Relaxed structures from a DFT study of a regular Zn-O bond near the interface of amorphous Al2O3 on amorphous In3GaZn2O8

They can include metastable forms and reference structures, such as a clean host or a free molecule. Learned potentials proposed many of the starting structures, and made any amorphous part.

A reaction's end (Al52Ga10H2In30O158Zn20), relaxed in r2SCAN:
272
Lattice="11 0 0 0 11 0 0 0 26.1985" pbc="T T T"
H 10.531 1.808 0.088
O 7.508 9.506 0.236
In 8.357 3.541 0.257
O 5.623 7.152 0.589
In 2.714 3.836 0.705
Zn 3.421 0.424 0.761
O 10.934 10.252 0.861
O 9.297 5.218 1.022
Ga 5.816 5.272 1.049
Zn 7.176 0.239 1.128
O 5.953 3.186 1.123
In 3.558 7.517 1.104
O 1.389 7.769 1.161
In 9.286 9.031 1.175
O 3.938 5.293 1.453
Zn 0.006 2.641 1.554
In 0.096 6.14 1.556
O 3.236 9.75 1.728
O 9.116 2.411 1.804
O 3.289 2.097 1.925
Zn 1.314 9.529 2.014
O 1.055 4.208 2.185
O 5.803 0.14 2.513
O 9.422 7.484 2.529
O 0.823 1.092 2.572
O 8.677 10.612 2.59
Zn 8.467 5.67 2.723
In 5.34 2.169 2.809
O 6.54 5.657 2.788
O 3.961 7.359 3.173
Ga 10.304 0.231 3.287
Ga 2.32 1.637 3.504
Zn 4.214 5.284 3.465
Zn 8.837 2.795 3.643
In 4.301 9.566 3.557
O 0.592 6.649 3.708
O 0.172 9.571 3.674
O 7.13 2.009 3.994
O 9.487 4.564 4.069
O 4.716 3.579 4.207
Ga 10.173 7.826 4.237
O 6.147 8.964 4.237
O 3.48 0.436 4.311
In 0.685 4.547 4.325
Zn 2.364 7.218 4.342
In 7.252 10.746 4.28
O 9.963 1.459 4.597
In 6.464 6.95 4.624
O 2.702 5.375 4.835
O 1.754 2.702 4.904
O 8.556 7.188 5.125
O 2.952 8.822 5.253
Zn 1.171 9.613 5.377
In 6.287 2.93 5.67
O 6.872 5.046 5.714
O 8.739 10.159 5.735
O 6.27 0.534 6.034
O 10.86 8.204 5.989
Zn 4.256 0.551 6.085
In 8.987 5.019 6.125
In 3.118 3.989 6.248
O 0.157 4.921 6.329
O 5.17 6.985 6.307
In 9.195 1.052 6.507
Zn 1.176 1.67 6.529
O 4.471 2.439 6.619
O 8.128 2.975 6.759
O 1.161 10.739 6.905
In 8.872 8.435 6.977
Zn 0.411 6.636 7.095
In 3.898 8.309 7.162
Zn 5.877 5.532 7.351
O 10.604 2.105 7.495
O 9.392 6.445 7.723
O 4.278 10.349 7.656
O 2.116 2.894 7.765
O 1.815 7.806 7.903
In 6.431 10.784 8.029
O 4.175 4.77 8.094
O 7.159 8.77 8.132
Ga 0.935 9.506 8.226
O 8.368 0.584 8.414
In 3.995 2.577 8.713
O 10.183 9.174 8.833
O 5.949 1.748 8.903
In 7.792 2.787 8.867
O 6.835 4.838 8.935
In 0.376 3.06 9.123
Zn 8.628 5.62 9.302
O 4.373 8.083 9.306
O 9.44 3.87 9.744
Zn 2.307 7.521 9.847
O 1.793 9.688 9.865
In 3.926 10.152 9.891
O 3.228 1.126 10.022
In 4.846 5.207 10.074
In 6.569 8.243 10.079
In 9.259 0.073 10.203
O 6.041 10.311 10.255
O 10.826 1.376 10.392
O 1.83 3.748 10.419
Ga 10.179 8.056 10.374
O 8.521 7.213 10.466
Zn 1.46 0.46 10.682
O 4.641 3.254 10.727
O 0.557 6.918 10.656
Zn 5.961 1.607 10.916
O 7.952 1.668 10.9
O 3.215 6.296 11.072
O 6.037 6.47 11.203
O 9.859 9.521 11.549
Ga 3.007 2.73 11.564
In 9.263 2.927 11.866
In 1.439 5.301 11.88
O 3.726 9.524 12.014
Zn 7.904 6.333 12.164
O 2.09 1.286 12.335
In 4.495 7.469 12.301
O 10.847 4.005 12.474
O 7.984 4.494 12.641
O 6.276 8.605 12.593
O 5.275 1.247 12.688
Zn 5.503 10.364 12.756
O 2.896 4.051 12.86
O 10.013 1.381 13.316
Ga 9.915 8.947 13.317
O 8.696 7.54 13.514
Ga 0.834 1.425 13.624
In 2.44 9.438 13.628
O 0.611 8.34 13.734
O 3.398 7.502 13.993
O 0.929 5.627 14.078
Ga 5.87 2.034 14.209
Al 10.965 4.191 14.207
O 5.677 3.88 14.254
Al 7.519 4.17 14.307
Zn 3.843 4.464 14.366
O 7.684 2.374 14.492
In 7.121 8.502 14.549
O 6.316 10.43 14.647
O 1.294 10.91 14.56
O 0.926 2.841 14.783
O 9.383 9.896 14.833
Al 0.742 7.073 14.97
O 9.457 4.437 15.123
In 9.142 1.051 15.228
O 7.279 5.656 15.369
O 3.078 9.37 15.692
Al 3.64 7.62 15.835
O 5.221 1.545 15.933
O 4.031 5.744 15.885
O 10.204 7.226 15.882
O 5.617 7.651 15.902
Al 8.953 5.958 15.984
O 1.924 6.893 16.232
Al 1.825 10.495 16.239
Al 6.121 0.034 16.267
O 2.989 3.503 16.305
Al 9.75 8.933 16.323
Al 5.748 5.817 16.375
Al 1.231 2.612 16.556
O 8.065 8.412 16.608
O 10.385 2.019 16.727
Al 2.354 5.179 16.667
O 7.798 0.357 16.788
O 2.083 1.1 16.858
O 0.291 9.695 16.898
Al 4.508 2.832 16.971
O 0.619 4.319 17.032
O 5.7 4.151 17.223
Al 9.758 3.579 17.34
O 5.494 9.819 17.377
Al 6.519 8.245 17.468
O 8.868 5.159 17.569
O 8.011 2.86 17.786
O 3.87 7.733 17.839
O 6.582 6.383 17.951
Al 7.235 4.424 18.1
O 2.59 10.213 18.208
Al 7.87 1.209 18.332
Al 4.093 9.383 18.339
O 2.53 5.29 18.421
O 4.178 1.996 18.477
Al 0.827 9.591 18.629
Al 2.512 1.086 18.702
O 1.402 2.557 18.714
Al 2.703 6.949 18.903
Al 1.103 4.348 19.061
O 1.284 7.947 19.075
O 6.432 0.586 19.193
O 10.159 3.479 19.157
O 6.81 8.529 19.229
O 10.111 9.08 19.185
O 9.289 0.863 19.336
O 0.78 0.213 19.462
Al 10.845 1.839 19.466
O 0.042 5.702 19.563
Al 7.182 6.792 19.665
Al 10.629 7.431 19.84
O 7.46 4.704 19.856
Al 9.383 5.002 19.943
Al 5.027 1.508 19.991
O 8.898 6.787 19.977
O 4.527 9.357 20.124
Al 9.424 10.319 20.211
Al 6.345 9.975 20.288
O 3.3 0.852 20.432
O 3.453 6.764 20.491
O 1.897 4.225 20.82
O 5.928 6.359 20.869
O 5.926 2.789 20.972
O 7.931 10.241 21.067
O 0.415 1.906 21.2
Al 0.946 0.161 21.345
Al 6.122 4.608 21.315
Al 4.826 7.744 21.262
O 5.511 0.328 21.446
O 2.038 9.729 21.39
O 0.111 7.49 21.543
Al 3.731 10.416 21.52
Al 2.963 5.441 21.554
O 10.405 10.342 21.629
O 9.687 4.644 21.667
O 6.181 8.737 21.923
Al 1.343 3.086 22.061
O 4.343 4.494 22.178
Al 6.449 1.652 22.299
Al 0.096 5.812 22.322
Al 1.703 8.142 22.302
O 3.647 8.324 22.537
O 1.91 6.334 22.64
Al 7.562 9.492 22.618
O 8.151 2.096 22.83
O 7.172 4.725 22.828
Al 8.75 3.838 22.943
O 2.656 2.393 23.102
O 0.983 0.271 23.183
O 0.654 4.205 23.176
Al 10.6 9.958 23.345
O 9.032 8.906 23.375
O 3.828 10.895 23.366
Al 4.103 3.342 23.521
O 6.976 10.927 23.644
O 5.551 2.302 23.699
O 10.136 6.112 23.807
Al 2.427 0.799 23.914
O 5.074 6.401 23.933
O 0.806 8.671 23.872
Al 4.163 7.824 24.143
Al 6.607 5.731 24.205
Al 8.314 1.025 24.292
Al 9.283 7.487 24.411
Al 5.281 10.761 24.392
O 9.831 0.137 24.576
O 9.426 3.718 24.6
Al 0.002 4.685 24.749
O 7.576 7.146 24.758
O 5.324 9.051 24.802
H 1.162 2.558 25.33
O 4.059 3.439 25.297
O 2.886 7.806 25.313
Al 1.06 7.665 25.465
O 1.905 0.727 25.599
Al 5.64 2.493 25.63
O 6.676 4.659 25.607
O 7.457 1.685 25.7
O 1.018 3.418 25.739
O 0.907 5.864 25.738
Al 0.133 0.422 25.83
O 4.986 0.765 25.818
O 10.201 7.923 25.825
Al 6.545 8.217 25.78

A reaction's end (Al52Ga10H2In30O158Zn20), relaxed in HSE06:
272
Lattice="11 0 0 0 11 0 0 0 26.1985" pbc="T T T"
O 7.547 9.472 0.24
O 0.321 10.038 0.206
In 8.263 3.493 0.417
O 5.549 7.204 0.621
Zn 3.568 0.362 0.748
In 2.642 3.813 0.717
Zn 6.929 0.223 0.81
Ga 5.781 5.322 1.046
O 6.016 3.19 1.143
O 9.24 5.15 1.059
In 3.481 7.494 1.097
O 1.32 7.701 1.131
In 9.379 9.078 1.087
O 3.913 5.26 1.44
In 0.086 6.016 1.42
Zn 0.039 2.41 1.651
O 3.268 9.695 1.734
O 9.158 2.255 1.78
O 3.311 2.05 1.91
Zn 1.332 9.71 1.956
O 1.082 3.942 2.3
O 5.871 0.125 2.439
O 9.474 7.478 2.409
O 0.881 0.785 2.587
O 8.87 10.481 2.594
In 5.379 2.126 2.78
O 6.532 5.681 2.774
Zn 8.474 5.709 2.755
O 3.919 7.297 3.15
Zn 4.187 5.204 3.45
Ga 10.338 0.081 3.511
Ga 2.359 1.552 3.478
Zn 8.881 2.711 3.601
O 0.588 6.496 3.61
O 0.261 9.431 3.642
In 4.273 9.461 3.574
O 7.166 1.949 3.981
O 9.46 4.495 4.055
Ga 10.219 7.729 4.12
O 4.757 3.51 4.179
O 6.142 8.939 4.207
In 7.271 10.7 4.174
O 3.544 0.361 4.284
In 0.675 4.439 4.322
Zn 2.332 7.106 4.298
O 10.055 1.46 4.64
In 6.458 6.922 4.608
O 2.7 5.276 4.842
O 1.787 2.581 4.898
O 8.559 7.146 5.009
O 2.951 8.709 5.235
Zn 1.191 9.487 5.398
In 6.313 2.891 5.632
O 8.824 10.165 5.617
O 6.877 5.002 5.695
O 10.852 8.092 5.9
Zn 4.337 0.509 6.05
O 6.353 0.486 6.013
In 8.982 4.967 6.084
In 3.114 3.891 6.241
O 0.14 4.857 6.299
O 5.175 6.941 6.275
In 9.163 1.036 6.507
Zn 1.163 1.595 6.531
O 4.519 2.397 6.615
O 8.118 2.941 6.763
In 8.897 8.402 6.851
O 1.155 10.659 6.883
Zn 0.391 6.575 7.075
In 3.896 8.257 7.123
Zn 5.865 5.472 7.32
O 10.599 2.05 7.497
O 4.32 10.285 7.608
O 9.36 6.405 7.652
O 2.13 2.818 7.767
O 1.796 7.762 7.872
O 7.187 8.732 7.98
In 6.45 10.748 8.01
O 4.173 4.71 8.084
Ga 0.937 9.466 8.232
O 8.37 0.549 8.419
In 4.01 2.522 8.705
O 10.189 9.125 8.792
O 5.961 1.707 8.936
In 7.781 2.769 8.861
O 6.824 4.814 8.926
In 0.368 2.998 9.122
O 4.382 8.016 9.221
Zn 8.635 5.585 9.26
O 9.433 3.831 9.729
Zn 2.261 7.507 9.823
O 1.834 9.635 9.843
In 6.555 8.135 9.873
In 3.97 10.083 9.856
O 3.294 1.041 9.981
In 4.8 5.21 10.047
In 9.264 0.09 10.215
O 6.08 10.162 10.181
O 10.89 1.292 10.34
Ga 10.137 8.053 10.347
O 1.787 3.771 10.405
O 8.492 7.19 10.416
O 0.511 6.914 10.644
Zn 1.545 0.433 10.668
O 4.593 3.26 10.714
Zn 5.945 1.646 10.934
O 7.964 1.68 10.903
O 3.19 6.316 11.053
O 5.99 6.505 11.138
O 9.825 9.511 11.528
Ga 2.963 2.821 11.575
In 9.203 2.976 11.895
In 1.392 5.334 11.861
O 3.716 9.526 12.017
Zn 7.84 6.411 12.163
O 2.1 1.35 12.309
In 4.467 7.475 12.293
O 10.828 3.999 12.453
O 7.946 4.551 12.639
O 5.343 1.216 12.697
O 6.209 8.539 12.729
Zn 5.506 10.327 12.8
O 2.888 4.143 12.852
O 10.024 1.41 13.313
Ga 9.905 8.968 13.312
O 8.677 7.587 13.516
Ga 0.844 1.451 13.606
O 0.606 8.387 13.75
In 2.453 9.437 13.658
O 0.862 5.68 14.014
O 3.395 7.517 14.008
Ga 5.9 2.027 14.219
Al 10.95 4.219 14.179
O 5.67 3.871 14.262
Al 7.504 4.205 14.308
Zn 3.839 4.465 14.39
O 7.706 2.408 14.469
In 7.11 8.513 14.602
O 1.352 10.957 14.56
O 6.345 10.46 14.687
O 0.939 2.885 14.751
O 9.411 9.937 14.831
Al 0.73 7.093 14.96
O 9.447 4.476 15.086
In 9.146 1.081 15.218
O 7.272 5.685 15.38
O 3.054 9.372 15.723
O 5.248 1.569 15.942
O 4.039 5.766 15.916
O 10.188 7.256 15.871
Al 3.625 7.624 15.855
Al 8.96 5.967 15.974
O 5.61 7.674 15.95
O 1.909 6.876 16.219
Al 6.145 0.062 16.306
O 3.008 3.527 16.29
Al 9.752 8.964 16.311
Al 1.82 10.525 16.263
Al 5.755 5.852 16.407
Al 1.222 2.644 16.515
O 8.063 8.474 16.623
O 10.384 2.064 16.691
Al 2.369 5.192 16.704
O 7.827 0.407 16.793
O 2.052 1.141 16.878
O 0.28 9.723 16.927
Al 4.536 2.869 16.962
O 0.643 4.322 17.035
O 5.725 4.184 17.236
Al 9.772 3.594 17.374
O 5.486 9.845 17.399
Al 6.523 8.275 17.493
O 8.885 5.177 17.56
O 8.035 2.9 17.82
O 3.836 7.75 17.866
O 6.608 6.414 17.97
Al 7.256 4.467 18.118
O 2.578 10.262 18.209
Al 7.905 1.246 18.341
Al 4.069 9.404 18.337
O 4.193 2.041 18.456
O 2.53 5.31 18.456
Al 2.531 1.139 18.706
Al 0.82 9.631 18.663
O 1.42 2.586 18.792
Al 2.684 6.971 18.951
Al 1.081 4.383 19.078
O 6.456 0.631 19.161
O 10.195 3.51 19.172
O 1.309 8.016 19.161
O 6.797 8.557 19.245
O 10.133 9.108 19.257
O 9.316 0.902 19.355
O 0.023 5.774 19.442
O 0.774 0.22 19.545
Al 10.876 1.866 19.522
Al 7.191 6.829 19.694
O 7.476 4.766 19.872
Al 9.415 5.062 19.934
Al 10.644 7.458 19.905
Al 5.056 1.569 19.966
O 8.903 6.832 20.026
O 4.5 9.383 20.13
Al 9.454 10.369 20.243
Al 6.348 10.016 20.278
O 3.331 0.899 20.39
O 3.401 6.799 20.551
O 1.809 4.334 20.906
O 5.906 6.42 20.869
O 5.889 2.86 20.968
O 7.944 10.235 21.052
O 0.43 1.916 21.258
Al 6.113 4.666 21.32
Al 4.795 7.792 21.286
Al 0.929 0.202 21.448
O 5.54 0.391 21.376
Al 3.769 10.509 21.47
O 9.807 4.656 21.615
Al 2.917 5.514 21.648
O 0.134 7.443 21.617
O 2.058 9.842 21.551
O 10.391 10.407 21.71
O 6.128 8.822 21.948
Al 1.352 3.108 22.083
O 4.347 4.603 22.21
Al 6.499 1.691 22.286
Al 1.674 8.161 22.387
Al 0.075 5.76 22.512
O 3.59 8.267 22.582
Al 7.518 9.592 22.637
O 8.152 2.298 22.672
O 7.144 4.866 22.836
O 1.848 6.301 22.811
O 2.786 2.416 22.952
Al 8.79 4.12 22.966
O 0.577 4.025 23.337
O 3.942 10.919 23.29
O 0.973 0.441 23.412
O 8.935 8.883 23.427
Al 10.398 9.973 23.393
O 6.998 0.09 23.546
Al 4.169 3.402 23.5
O 5.583 2.362 23.682
O 9.771 5.901 23.741
Al 2.604 0.863 23.853
O 0.707 8.813 23.854
O 4.979 6.454 24.107
Al 8.522 1.512 24.244
Al 6.523 5.773 24.249
Al 4.109 7.918 24.211
Al 5.383 10.827 24.329
Al 9.204 7.386 24.4
O 9.769 0.271 24.514
O 9.274 3.382 24.584
H 2.065 3.238 24.772
O 7.513 7.141 24.829
O 5.346 9.121 24.803
Al 0.017 3.773 24.987
H 1.814 2.662 25.173
Al 0.436 0.556 25.348
O 4.095 3.467 25.297
O 2.781 8.059 25.345
O 2.268 0.672 25.541
O 7.449 1.773 25.649
Al 5.691 2.579 25.596
O 6.631 4.661 25.618
Al 0.974 8.399 25.619
O 5.152 0.769 25.822
O 10.216 7.767 25.786
Al 6.509 8.232 25.805
O 0.126 2.206 25.902
O 0.962 4.862 26.026

A reaction's end (Al52Ga10H2In30O158Zn20), relaxed in HSE06:
272
Lattice="11 0 0 0 11 0 0 0 26.1985" pbc="T T T"
H 1.257 2.506 0.182
O 7.524 9.38 0.246
O 0.289 9.932 0.206
In 8.429 3.421 0.306
In 2.545 3.756 0.608
O 5.528 7.047 0.619
Zn 3.436 0.362 0.724
Zn 6.899 0.139 0.858
O 9.21 5.168 1.037
Ga 5.76 5.151 1.092
In 3.455 7.382 1.115
In 9.39 9.05 1.097
O 6.038 3.103 1.181
O 1.301 7.668 1.176
O 3.871 5.135 1.44
Zn 0.255 2.391 1.529
In 0.09 5.967 1.55
O 9.396 2.289 1.716
O 3.268 9.647 1.713
Zn 1.327 9.665 1.945
O 3.348 1.967 1.97
O 1.034 4.1 2.325
O 9.457 7.463 2.447
O 5.876 0.05 2.495
O 0.914 0.765 2.584
O 8.857 10.497 2.561
Zn 8.441 5.681 2.734
In 5.361 2.06 2.806
O 6.505 5.611 2.8
O 3.916 7.24 3.155
Zn 4.125 5.122 3.438
Ga 10.345 0.105 3.457
Ga 2.387 1.492 3.514
Zn 8.923 2.701 3.519
In 4.286 9.429 3.547
O 0.236 9.438 3.649
O 0.572 6.526 3.712
O 7.204 1.939 3.944
O 9.438 4.491 4.055
O 4.741 3.457 4.216
Ga 10.193 7.744 4.16
O 6.141 8.898 4.225
In 7.28 10.665 4.19
O 3.55 0.299 4.33
Zn 2.34 7.088 4.331
In 0.657 4.432 4.362
O 10.048 1.451 4.622
In 6.431 6.879 4.615
O 1.792 2.552 4.903
O 2.695 5.251 4.867
O 8.54 7.136 5.048
O 2.961 8.686 5.249
Zn 1.199 9.482 5.386
In 6.344 2.859 5.619
O 8.808 10.155 5.638
O 6.858 4.978 5.711
O 10.835 8.121 5.946
O 6.373 0.496 6.017
Zn 4.353 0.487 6.071
In 8.963 4.984 6.079
In 3.156 3.841 6.215
O 0.109 4.842 6.332
O 5.189 6.934 6.314
In 9.167 1.039 6.493
Zn 1.186 1.57 6.546
O 4.552 2.371 6.646
O 8.136 2.941 6.775
In 8.879 8.4 6.874
O 1.207 10.64 6.887
Zn 0.378 6.575 7.079
In 3.897 8.248 7.139
Zn 5.867 5.451 7.342
O 10.62 1.987 7.527
O 4.346 10.276 7.632
O 9.351 6.414 7.672
O 2.141 2.822 7.768
O 1.794 7.75 7.895
O 7.19 8.755 8.022
In 6.461 10.766 8.031
O 4.182 4.698 8.112
Ga 0.939 9.457 8.234
O 8.376 0.566 8.427
In 4.023 2.535 8.721
O 10.193 9.152 8.828
In 7.798 2.777 8.87
O 5.973 1.716 8.963
O 6.836 4.814 8.956
In 0.383 3.009 9.11
O 4.38 8.019 9.249
Zn 8.642 5.598 9.28
O 9.457 3.846 9.742
Zn 2.263 7.511 9.842
O 1.835 9.649 9.85
In 6.554 8.15 9.902
In 3.967 10.098 9.856
O 3.292 1.059 9.992
In 4.808 5.222 10.065
In 9.285 0.107 10.21
O 6.073 10.175 10.229
O 10.89 1.332 10.387
O 1.779 3.776 10.429
O 8.497 7.202 10.446
Ga 10.142 8.07 10.372
Zn 1.542 0.449 10.669
O 4.601 3.275 10.741
O 0.515 6.931 10.682
O 7.985 1.704 10.921
Zn 5.968 1.684 10.953
O 3.191 6.32 11.081
O 5.994 6.516 11.168
O 9.819 9.533 11.549
Ga 2.969 2.825 11.585
In 9.24 3.001 11.897
In 1.393 5.34 11.884
O 3.725 9.546 12.02
Zn 7.849 6.428 12.187
O 2.111 1.352 12.323
In 4.464 7.497 12.301
O 10.829 4.042 12.526
O 5.353 1.242 12.712
O 7.971 4.572 12.681
O 6.212 8.559 12.746
Zn 5.53 10.354 12.755
O 2.882 4.138 12.877
O 10.036 1.448 13.346
Ga 9.91 8.999 13.329
Ga 0.86 1.481 13.618
O 8.686 7.607 13.558
O 0.619 8.421 13.746
In 2.466 9.482 13.656
O 3.394 7.556 14.022
O 0.908 5.698 14.072
Ga 5.905 2.043 14.235
O 5.662 3.892 14.291
Al 7.489 4.222 14.332
Al 10.985 4.243 14.258
Zn 3.83 4.495 14.408
O 7.706 2.438 14.514
In 7.115 8.567 14.607
O 1.355 10.981 14.569
O 6.363 10.511 14.694
O 0.958 2.882 14.792
O 9.418 9.98 14.845
Al 0.752 7.142 14.963
In 9.182 1.137 15.248
O 9.472 4.486 15.182
O 7.276 5.706 15.399
O 3.092 9.431 15.728
O 4.025 5.809 15.935
O 10.214 7.31 15.874
Al 3.632 7.674 15.857
O 5.255 1.609 15.97
Al 8.961 6.047 15.966
O 5.622 7.709 15.962
O 1.913 6.961 16.246
Al 6.17 0.11 16.312
O 3.008 3.585 16.348
Al 9.77 9.011 16.317
Al 1.843 10.569 16.258
Al 5.745 5.889 16.409
Al 1.255 2.688 16.571
O 8.083 8.497 16.631
Al 2.306 5.247 16.699
O 7.847 0.472 16.812
O 10.413 2.113 16.776
O 2.101 1.173 16.89
O 0.614 4.414 16.918
O 0.301 9.772 16.924
Al 4.549 2.919 16.982
Al 9.832 3.739 17.288
O 5.742 4.231 17.255
O 5.525 9.889 17.41
Al 6.542 8.311 17.495
O 8.927 5.305 17.579
O 8.098 3.008 17.815
O 3.835 7.814 17.854
O 6.611 6.453 17.984
Al 7.296 4.559 18.098
O 2.586 10.288 18.235
Al 7.914 1.356 18.329
Al 4.092 9.464 18.324
O 4.222 2.102 18.488
O 2.38 5.41 18.466
Al 2.55 1.184 18.722
O 1.434 2.667 18.712
Al 0.821 9.703 18.657
Al 2.671 7.057 18.92
O 6.487 0.696 19.174
O 10.294 3.705 19.173
O 1.236 8.033 19.16
O 10.101 9.213 19.218
Al 1.138 4.404 19.278
O 6.815 8.588 19.255
O 9.315 1.04 19.37
O 0.802 0.31 19.509
Al 10.897 1.949 19.46
Al 7.211 6.864 19.695
O 7.497 4.816 19.872
Al 5.101 1.631 19.994
O 8.96 6.858 19.967
Al 10.618 7.62 19.983
Al 9.377 5.073 20.057
O 4.511 9.459 20.11
O 0.163 5.813 20.18
Al 9.432 10.489 20.208
Al 6.353 10.063 20.274
O 3.359 0.988 20.418
O 3.521 6.815 20.441
O 2.067 4.195 20.854
O 5.984 6.455 20.93
O 6.01 2.866 21.017
O 7.95 10.274 21.062
O 0.451 2.022 21.194
Al 4.819 7.827 21.248
Al 6.149 4.683 21.349
O 5.567 0.432 21.406
Al 0.933 0.28 21.469
Al 3.023 5.518 21.536
O 2.109 9.899 21.516
Al 3.803 10.593 21.481
O 10.402 10.47 21.63
O 0.012 7.934 21.708
O 9.601 4.645 21.752
O 6.085 8.883 21.897
Al 1.456 3.096 22.105
Al 0.117 5.822 22.147
O 4.409 4.612 22.196
Al 6.528 1.673 22.366
O 1.826 6.434 22.437
Al 1.79 8.275 22.376
O 3.644 8.234 22.598
Al 7.498 9.522 22.604
O 8.235 2.079 22.897
O 7.145 4.75 22.881
Al 10.341 9.301 22.935
Al 8.688 3.82 22.994
O 2.829 2.488 23.053
O 8.77 8.444 23.128
O 0.72 4.232 23.165
O 1.057 0.601 23.269
O 3.957 10.938 23.319
Al 4.213 3.449 23.55
O 7.003 10.932 23.638
O 5.622 2.38 23.716
O 10.307 6.233 23.724
Al 2.634 0.935 23.901
O 0.841 8.876 23.878
O 4.969 6.328 24.12
Al 4.108 7.799 24.236
O 9.72 10.51 24.191
Al 8.595 0.923 24.339
Al 6.506 5.635 24.299
Al 9.159 7.309 24.441
Al 5.355 10.71 24.394
O 9.435 3.918 24.611
Al 10.967 4.85 24.615
O 5.336 8.995 24.833
Al 0.341 0.112 24.948
H 10.406 2.444 24.933
O 7.52 6.962 24.913
O 10.209 1.545 25.21
O 4.057 3.382 25.319
O 2.762 7.893 25.346
O 2.115 0.536 25.494
Al 5.733 2.538 25.625
O 6.6 4.466 25.602
Al 0.955 8.303 25.647
O 7.526 1.639 25.663
O 5.13 0.713 25.841
O 10.168 7.745 25.783
Al 6.499 8.105 25.857
O 1.007 5.118 25.955
